Relaxed structures from a DFT study of Mg on Ga's site at the As core of the 90° Shockley partial in GaAs (F-43m)

They can include metastable forms and reference structures, such as a clean host or a free molecule. Learned potentials proposed many of the starting structures, and made any amorphous part.

The defect in the dipole's cell (As288Ga287Mg, charge -1), relaxed in r2SCAN:
576
Lattice="19.6274 -19.6999 0.0151 21.968 19.6999 -0.0305 0 0 16.0337" pbc="T T T"
As 24.877 -10.235 0.008
Ga 20.281 -9.444 0.005
Ga 27.182 -9.434 0.003
As 20.324 -6.986 0.014
As 27.208 -6.989 0.025
Ga 22.642 -6.156 0.019
Ga 29.514 -6.204 0.047
Ga 8.596 -6.109 0.004
As 8.504 -3.653 0.004
As 15.837 -3.689 0
As 22.761 -3.701 0.029
Ga 18.199 -2.877 0.013
Ga 25.076 -2.861 0.031
As 18.537 -0.434 0.016
As 25.344 -0.41 0.045
Ga 7.903 0.399 0.047
Ga 20.858 0.412 0.009
Ga 27.663 0.416 -0.009
As 21.141 2.861 0.017
As 28.115 2.861 0.03
As 14.357 2.991 -0.001
Ga 16.643 3.732 0.012
Ga 23.47 3.701 0.022
As 16.714 6.165 0.014
As 23.582 6.159 0.011
As 30.561 6.158 0.044
Ga 19.008 6.972 0.008
Ga 25.909 6.986 0.015
As 12.131 9.4 -0.002
As 19.03 9.418 0.002
As 25.944 9.447 -0.003
Ga 14.438 10.165 0.035
Ga 21.323 10.257 -0.01
Ga 28.268 10.277 0.002
As 28.245 12.739 -0.021
As 29.574 -3.756 0.072
As 3.435 -0.412 0.055
Ga 30.516 3.685 0.059
As 14.42 12.593 0.078
Ga 31.879 -3.033 0.257
Ga 13.891 0.609 0.278
As 32.378 -0.66 0.78
Ga 11.643 0.603 1.304
As 34.679 -0.656 1.679
As 12.245 -3.566 1.848
As 16.943 -16.83 1.949
Ga 12.182 -6.048 1.935
Ga 39.179 0.411 1.851
As 10.963 2.925 1.896
As 19.997 15.978 1.934
Ga 22.273 16.82 1.94
As 21.897 19.272 1.914
Ga 19.255 -15.996 1.975
As 19.151 -13.543 1.991
As 26.039 -13.506 1.987
Ga 14.448 -12.76 1.989
Ga 21.461 -12.721 1.999
As 14.458 -10.272 1.993
As 21.434 -10.266 2.007
As 28.303 -10.262 2.001
Ga 30.615 -9.519 2.017
Ga 9.814 -9.383 2.015
Ga 16.794 -9.443 2.006
Ga 23.737 -9.435 2.014
As 30.61 -7.095 2.033
As 16.84 -6.974 2.019
As 23.771 -6.984 2.022
As 9.83 -6.89 2.004
Ga 19.179 -6.161 2.021
Ga 26.077 -6.171 2.025
As 5.024 -3.662 2.004
As 19.306 -3.702 2.035
As 26.165 -3.717 2.034
Ga 35.097 -3.072 1.97
Ga 21.643 -2.867 2.034
Ga 7.345 -2.786 2.049
Ga 14.692 -2.813 1.985
As 28.712 -0.457 2.013
As 21.916 -0.415 2.047
Ga 4.64 0.426 2.041
Ga 24.24 0.437 2.038
As 4.229 2.874 1.98
As 17.719 2.852 2.019
As 24.612 2.879 2.034
Ga 34.083 3.542 1.964
Ga 20.022 3.682 2.026
Ga 26.982 3.693 2.042
Ga 6.484 3.754 1.952
Ga 13.208 3.809 1.976
As 20.132 6.137 2.014
As 34.078 6.057 1.964
As 13.267 6.227 2.011
As 27.071 6.161 2.026
Ga 8.698 7.008 1.95
Ga 15.578 6.956 2.02
Ga 22.438 6.979 2.015
As 15.59 9.387 2.033
As 22.475 9.439 1.999
As 29.453 9.461 2.013
Ga 17.875 10.218 2.005
Ga 24.787 10.275 2
As 17.839 12.665 1.99
As 24.762 12.736 1.98
Ga 20.115 13.522 1.97
Ga 27.078 13.579 1.986
Ga 32.905 -6.348 2.122
Ga 28.465 -2.914 2.054
As 15.215 -0.404 2.071
Ga 17.51 0.396 2.052
As 31.646 2.749 2.1
Ga 29.414 6.981 2.052
As 7.024 -0.334 2.19
As 32.867 -3.929 2.251
Ga 30.989 0.341 2.48
As 11.756 -0.363 3.636
As 38.075 -0.438 3.846
Ga 35.7 0.401 3.784
Ga 11.195 -2.75 3.909
Ga 1.089 0.419 3.931
As 35.393 2.844 3.935
Ga 37.728 3.688 3.927
Ga 9.851 3.8 3.924
As 9.841 6.23 3.947
As 23.452 15.992 3.948
Ga 18.853 16.81 3.936
As 20.419 -16.825 3.978
Ga 22.714 -15.997 3.998
As 15.664 -13.551 3.986
As 22.608 -13.546 4.004
Ga 17.987 -12.724 3.996
Ga 24.901 -12.723 4.006
As 10.978 -10.262 4.01
As 17.968 -10.265 4.005
As 24.863 -10.277 4.015
Ga 27.159 -9.478 4.011
Ga 13.302 -9.391 3.991
Ga 20.288 -9.445 4.012
As 20.332 -6.988 4.02
As 27.161 -7.046 4.028
As 13.326 -6.9 3.975
Ga 29.47 -6.333 4.033
Ga 22.647 -6.156 4.026
Ga 15.685 -6.115 4.022
Ga 8.674 -5.994 4.014
As 29.453 -3.918 4.037
As 36.247 -3.791 3.988
As 22.768 -3.702 4.034
As 15.784 -3.649 4.039
As 8.7 -3.487 4.017
Ga 3.779 -2.868 3.989
Ga 18.169 -2.86 4.041
Ga 25.082 -2.874 4.039
As 3.418 -0.416 3.98
As 25.339 -0.42 4.041
Ga 27.643 0.402 3.998
As 14.281 2.862 3.966
As 21.15 2.862 4.036
As 7.565 3 3.982
Ga 16.581 3.661 4.016
Ga 23.479 3.704 4.039
As 16.685 6.112 4.02
As 23.592 6.166 4.023
Ga 18.983 6.941 4.014
Ga 32.93 6.941 3.983
Ga 12.134 7.007 4.014
Ga 25.92 6.998 4.025
As 12.13 9.433 4.025
As 19.018 9.393 4.002
As 25.967 9.468 4.005
Ga 14.447 10.161 4.044
Ga 21.31 10.245 3.998
Ga 28.296 10.32 4.008
As 21.275 12.702 3.974
As 28.304 12.802 3.988
Ga 16.696 13.459 3.999
Ga 23.571 13.537 3.975
As 18.514 -0.417 4.112
Ga 14.055 0.389 4.057
Ga 20.857 0.412 4.088
As 28.136 2.834 4.059
Ga 30.56 3.608 4.113
As 30.586 6.101 4.062
As 14.438 12.584 4.08
Ga 31.673 -3.065 4.237
Ga 8.067 0.612 4.276
As 31.131 -0.663 4.782
Ga 10.303 0.599 5.322
As 34.797 -0.492 5.823
As 28.87 -0.611 5.862
Ga 39.262 0.419 5.856
As 10.932 2.921 5.907
As 20.018 15.978 5.942
As 21.98 19.285 5.92
As 16.946 -16.827 5.966
Ga 19.258 -15.998 5.986
As 19.154 -13.542 6.003
As 26.037 -13.502 6.025
Ga 14.503 -12.705 5.995
Ga 21.463 -12.723 6.011
As 21.432 -10.267 6.019
As 28.308 -10.26 6.015
As 14.485 -10.235 5.991
Ga 30.612 -9.485 6.045
Ga 9.816 -9.39 6.015
Ga 16.818 -9.425 6.009
Ga 23.735 -9.441 6.019
As 16.863 -6.966 6.012
As 23.765 -6.992 6.032
As 9.828 -6.897 6.015
Ga 19.2 -6.154 6.026
Ga 26.071 -6.197 6.037
Ga 12.177 -6.052 6
As 4.994 -3.685 5.989
As 19.336 -3.7 6.032
As 12.231 -3.566 6.003
Ga 28.44 -3.019 6.034
Ga 35.089 -2.959 5.968
Ga 21.677 -2.865 6.049
Ga 7.303 -2.803 5.996
Ga 4.454 0.417 6.022
As 17.692 2.85 6.03
As 4.219 2.88 5.992
As 24.627 2.881 6.048
Ga 13.225 3.706 5.979
Ga 20.009 3.675 6.03
Ga 26.986 3.692 6.045
Ga 34.231 3.684 5.995
Ga 6.486 3.758 6.01
As 20.123 6.133 6.02
As 13.252 6.155 6.004
As 27.078 6.159 6.032
As 34.15 6.151 5.983
Ga 15.558 6.928 6.024
Ga 8.704 7.002 5.969
Ga 22.43 6.975 6.019
Ga 29.422 6.974 6.044
As 15.586 9.363 6.037
As 22.468 9.434 6.004
As 29.454 9.456 6.013
Ga 17.876 10.195 6.004
Ga 24.78 10.266 6.002
As 17.856 12.64 5.983
As 24.749 12.725 5.981
Ga 20.125 13.52 5.977
Ga 27.062 13.564 5.979
Ga 22.293 16.826 5.952
As 30.608 -7.055 6.06
Ga 32.911 -6.317 6.084
As 32.886 -3.885 6.15
As 26.14 -3.752 6.053
Ga 14.645 -2.787 6.065
As 6.738 -0.395 6.074
As 22.017 -0.42 6.07
Ga 17.321 0.407 6.103
Ga 24.352 0.431 6.085
As 31.907 2.824 6.127
As 14.927 -0.338 6.212
Ga 32.585 0.442 6.378
As 10.189 -0.385 7.632
Ga 35.966 0.388 7.766
As 36.263 -3.827 7.936
Ga 10.813 -2.772 7.905
As 38.254 -0.443 7.891
Ga 9.864 3.77 7.927
Ga 18.869 16.791 7.946
As 20.418 -16.822 7.997
Ga 22.711 -15.993 8.009
As 15.676 -13.532 8.002
As 22.619 -13.535 8.016
Ga 17.997 -12.71 8.011
Ga 24.902 -12.674 8.017
As 10.982 -10.246 8.021
As 17.974 -10.248 8.018
As 24.882 -10.23 8.025
Ga 13.316 -9.413 8.001
Ga 20.296 -9.431 8.025
Ga 27.187 -9.427 8.02
As 20.342 -6.972 8.035
As 27.217 -6.979 8.042
As 13.36 -6.94 7.983
Ga 8.594 -6.107 8.018
Ga 15.711 -6.14 8.019
Ga 22.664 -6.145 8.043
As 8.499 -3.651 8.018
As 15.842 -3.685 8.02
Ga 3.809 -2.857 8.007
Ga 18.206 -2.873 8.038
As 18.55 -0.431 8.043
As 25.592 -0.417 8.03
Ga 1.108 0.421 7.996
Ga 20.878 0.412 8.047
As 35.441 2.819 7.976
As 7.618 2.882 7.991
As 21.144 2.863 8.037
As 28.206 2.859 8.031
As 14.353 2.991 8.017
Ga 16.637 3.734 8.032
Ga 23.474 3.704 8.042
Ga 37.747 3.706 7.963
As 30.605 6.11 8.038
As 9.834 6.205 7.969
As 16.711 6.166 8.033
As 23.581 6.161 8.027
Ga 12.132 6.98 8.005
Ga 19.005 6.972 8.022
Ga 25.908 6.982 8.028
Ga 32.94 6.962 7.995
As 12.13 9.412 8.024
As 19.031 9.415 8.012
As 25.944 9.445 8.01
Ga 14.44 10.165 8.035
Ga 21.322 10.259 8.006
Ga 28.266 10.282 8.008
As 21.287 12.714 7.986
As 28.242 12.743 7.99
Ga 16.706 13.432 7.976
Ga 23.585 13.547 7.986
As 23.475 16.002 7.963
Ga 29.523 -6.188 8.066
As 22.802 -3.686 8.056
As 29.582 -3.729 8.075
Ga 25.133 -2.853 8.072
As 3.446 -0.408 8.069
Ga 7.895 0.401 8.061
Ga 28.027 0.406 8.079
Ga 30.607 3.616 8.103
As 14.43 12.594 8.057
Ga 31.906 -3.04 8.208
Ga 13.881 0.609 8.295
As 32.519 -0.643 8.61
Ga 11.635 0.605 9.321
As 34.799 -0.67 9.617
As 12.243 -3.563 9.863
Ga 39.289 0.431 9.92
As 10.96 2.926 9.913
As 16.968 -16.819 9.991
Ga 19.272 -15.984 10.006
As 19.166 -13.53 10.014
As 26.041 -13.5 10.006
Ga 14.471 -12.737 10.01
Ga 21.473 -12.709 10.02
As 14.471 -10.255 10.012
As 21.45 -10.252 10.026
As 28.307 -10.249 10.021
Ga 30.612 -9.49 10.042
Ga 9.816 -9.376 10.028
Ga 16.806 -9.429 10.024
Ga 23.754 -9.417 10.034
As 16.852 -6.962 10.037
As 23.801 -6.964 10.044
As 9.829 -6.886 10.018
Ga 19.193 -6.151 10.04
Ga 12.181 -6.045 9.951
As 5.021 -3.66 10.022
Ga 35.15 -3.09 9.954
Ga 14.689 -2.811 10
As 22.015 -0.41 10.045
Ga 24.39 0.421 10.03
As 4.228 2.878 9.999
As 17.717 2.856 10.035
As 24.642 2.876 10.033
Ga 34.154 3.588 9.994
Ga 20.019 3.688 10.04
Ga 6.483 3.758 9.971
Ga 13.204 3.811 9.993
As 20.13 6.143 10.029
As 34.108 6.089 9.989
As 13.266 6.229 10.027
As 27.085 6.151 10.023
Ga 8.7 7.018 9.97
Ga 15.574 6.964 10.036
Ga 22.436 6.984 10.03
Ga 29.423 6.985 10.029
As 15.586 9.396 10.045
As 22.473 9.442 10.015
As 29.455 9.464 10.007
Ga 17.878 10.208 10.013
Ga 24.786 10.277 10.012
As 17.85 12.649 9.99
As 24.76 12.738 9.996
Ga 20.123 13.513 9.989
Ga 27.077 13.58 10.001
As 20.015 15.967 9.958
Ga 22.288 16.816 9.964
As 21.968 19.273 9.958
As 30.612 -7.059 10.064
Ga 32.924 -6.364 10.097
Ga 26.111 -6.141 10.052
As 19.33 -3.692 10.053
As 26.244 -3.683 10.073
Ga 21.673 -2.856 10.054
Ga 28.566 -2.872 10.111
Ga 7.342 -2.785 10.066
As 15.209 -0.402 10.084
Ga 4.639 0.429 10.064
Ga 17.502 0.4 10.065
Ga 27.011 3.677 10.05
As 32.922 -3.956 10.186
As 29.025 -0.433 10.178
As 7.022 -0.333 10.209
As 31.736 2.82 10.165
Ga 31.411 0.386 10.494
As 11.753 -0.362 11.651
Ga 35.729 0.38 11.735
Ga 11.193 -2.75 11.925
As 38.104 -0.44 11.854
Ga 9.851 3.801 11.941
As 20.43 -16.82 12.008
Ga 22.723 -15.987 12.022
As 15.662 -13.552 12.009
As 22.619 -13.534 12.024
Ga 17.986 -12.723 12.016
Ga 24.912 -12.703 12.025
As 17.972 -10.262 12.023
As 24.885 -10.251 12.035
As 10.98 -10.246 12.024
Ga 13.304 -9.382 12.008
Ga 20.294 -9.439 12.029
Ga 27.183 -9.435 12.032
As 20.345 -6.981 12.037
As 13.328 -6.893 11.991
Ga 15.686 -6.11 12.037
Ga 22.663 -6.143 12.044
Ga 8.674 -5.993 12.03
As 36.274 -3.843 11.975
As 8.699 -3.486 12.034
Ga 3.78 -2.871 12.014
Ga 18.171 -2.855 12.048
As 3.431 -0.418 12.015
Ga 1.111 0.423 11.983
As 35.385 2.821 11.978
As 14.281 2.862 11.981
As 21.156 2.865 12.038
As 7.565 3 11.999
Ga 16.579 3.668 12.03
Ga 23.488 3.701 12.038
Ga 37.718 3.685 11.96
As 16.683 6.12 12.037
As 9.841 6.232 11.964
As 23.596 6.164 12.028
As 30.573 6.169 12.047
Ga 18.983 6.945 12.031
Ga 12.133 7.01 12.029
Ga 25.925 6.995 12.026
Ga 32.928 6.962 11.998
As 12.129 9.436 12.039
As 19.015 9.396 12.021
As 25.968 9.466 12.012
Ga 21.309 10.243 12.017
Ga 28.297 10.317 12.013
As 21.274 12.7 11.999
As 28.304 12.8 11.999
Ga 16.709 13.422 12
Ga 23.572 13.534 11.996
As 23.454 15.988 11.976
Ga 18.862 16.805 11.952
As 27.211 -6.989 12.055
Ga 29.517 -6.213 12.075
As 29.582 -3.768 12.12
As 22.803 -3.688 12.051
As 15.785 -3.645 12.051
Ga 25.128 -2.85 12.07
As 18.526 -0.414 12.107
As 25.458 -0.404 12.061
Ga 14.052 0.39 12.071
Ga 20.875 0.413 12.062
Ga 27.808 0.417 12.133
As 28.147 2.87 12.078
Ga 30.532 3.705 12.142
Ga 14.444 10.172 12.059
As 14.433 12.594 12.09
Ga 31.895 -3.068 12.217
Ga 8.066 0.611 12.296
As 32.281 -0.692 12.606
Ga 10.303 0.599 13.34
As 34.628 -0.668 13.599
Ga 39.221 0.411 13.892
As 10.934 2.921 13.922
As 16.941 -16.833 13.99
Ga 19.254 -15.998 14.009
As 19.152 -13.542 14.022
As 26.038 -13.501 14.042
Ga 14.469 -12.723 14.009
Ga 21.462 -12.719 14.029
As 21.437 -10.262 14.036
As 28.307 -10.26 14.032
As 14.473 -10.248 14.007
Ga 9.815 -9.384 14.031
Ga 16.807 -9.434 14.024
Ga 23.742 -9.427 14.035
As 16.856 -6.972 14.026
As 23.781 -6.976 14.05
As 9.828 -6.893 14.032
Ga 19.193 -6.159 14.037
Ga 12.177 -6.05 14.016
As 4.997 -3.692 14.011
As 19.327 -3.704 14.038
As 12.232 -3.564 14.018
Ga 35.1 -3.07 13.953
Ga 21.665 -2.868 14.047
Ga 7.305 -2.806 14.016
Ga 24.309 0.434 14.045
As 4.225 2.879 14.013
As 17.696 2.851 14.041
Ga 34.098 3.638 13.997
Ga 13.227 3.704 13.994
Ga 20.014 3.674 14.038
Ga 6.49 3.758 14.028
As 20.126 6.134 14.035
As 34.114 6.123 13.994
As 13.254 6.153 14.017
As 27.069 6.177 14.042
Ga 15.557 6.936 14.042
Ga 8.703 7.002 13.985
Ga 22.436 6.97 14.032
As 22.471 9.43 14.02
As 29.449 9.473 14.027
Ga 17.874 10.197 14.027
Ga 24.783 10.261 14.016
As 17.847 12.64 14.012
As 24.751 12.72 14
Ga 20.117 13.519 13.999
Ga 27.065 13.555 13.998
As 20.005 15.978 13.97
Ga 22.283 16.825 13.977
As 21.952 19.283 13.95
Ga 30.607 -9.488 14.058
As 30.608 -7.061 14.079
Ga 32.914 -6.349 14.126
Ga 26.088 -6.158 14.058
As 26.198 -3.711 14.079
Ga 28.492 -2.869 14.109
Ga 14.646 -2.785 14.077
As 28.865 -0.47 14.139
As 6.743 -0.398 14.099
As 21.988 -0.421 14.053
Ga 4.462 0.416 14.052
Ga 17.327 0.408 14.103
As 24.615 2.884 14.052
As 31.736 2.891 14.116
Ga 26.968 3.714 14.061
Ga 29.41 6.999 14.054
As 15.58 9.375 14.059
As 32.888 -3.939 14.232
As 14.931 -0.337 14.221
Mg 31.282 0.424 14.643
As 10.196 -0.385 15.65
Ga 35.655 0.354 15.726
As 38.052 -0.447 15.85
Ga 10.817 -2.772 15.923
Ga 9.867 3.767 15.943
As 20.419 -16.826 16.012
Ga 22.711 -15.995 16.025
As 15.645 -13.558 16.012
As 22.616 -13.538 16.032
Ga 17.973 -12.728 16.025
Ga 24.899 -12.677 16.033
As 10.974 -10.251 16.038
As 17.958 -10.265 16.032
Ga 13.308 -9.419 16.016
As 13.356 -6.945 15.999
Ga 15.706 -6.145 16.033
As 36.232 -3.825 15.986
Ga 3.806 -2.861 16.025
Ga 1.091 0.415 16.016
As 35.353 2.803 15.957
As 7.622 2.88 16.008
Ga 37.693 3.674 15.963
As 9.835 6.201 15.984
Ga 12.135 6.971 16.018
Ga 32.915 6.954 16.007
As 21.283 12.712 16.006
Ga 16.691 13.435 16.009
Ga 23.583 13.544 16.004
As 23.471 15.999 15.982
Ga 18.831 16.804 15.96
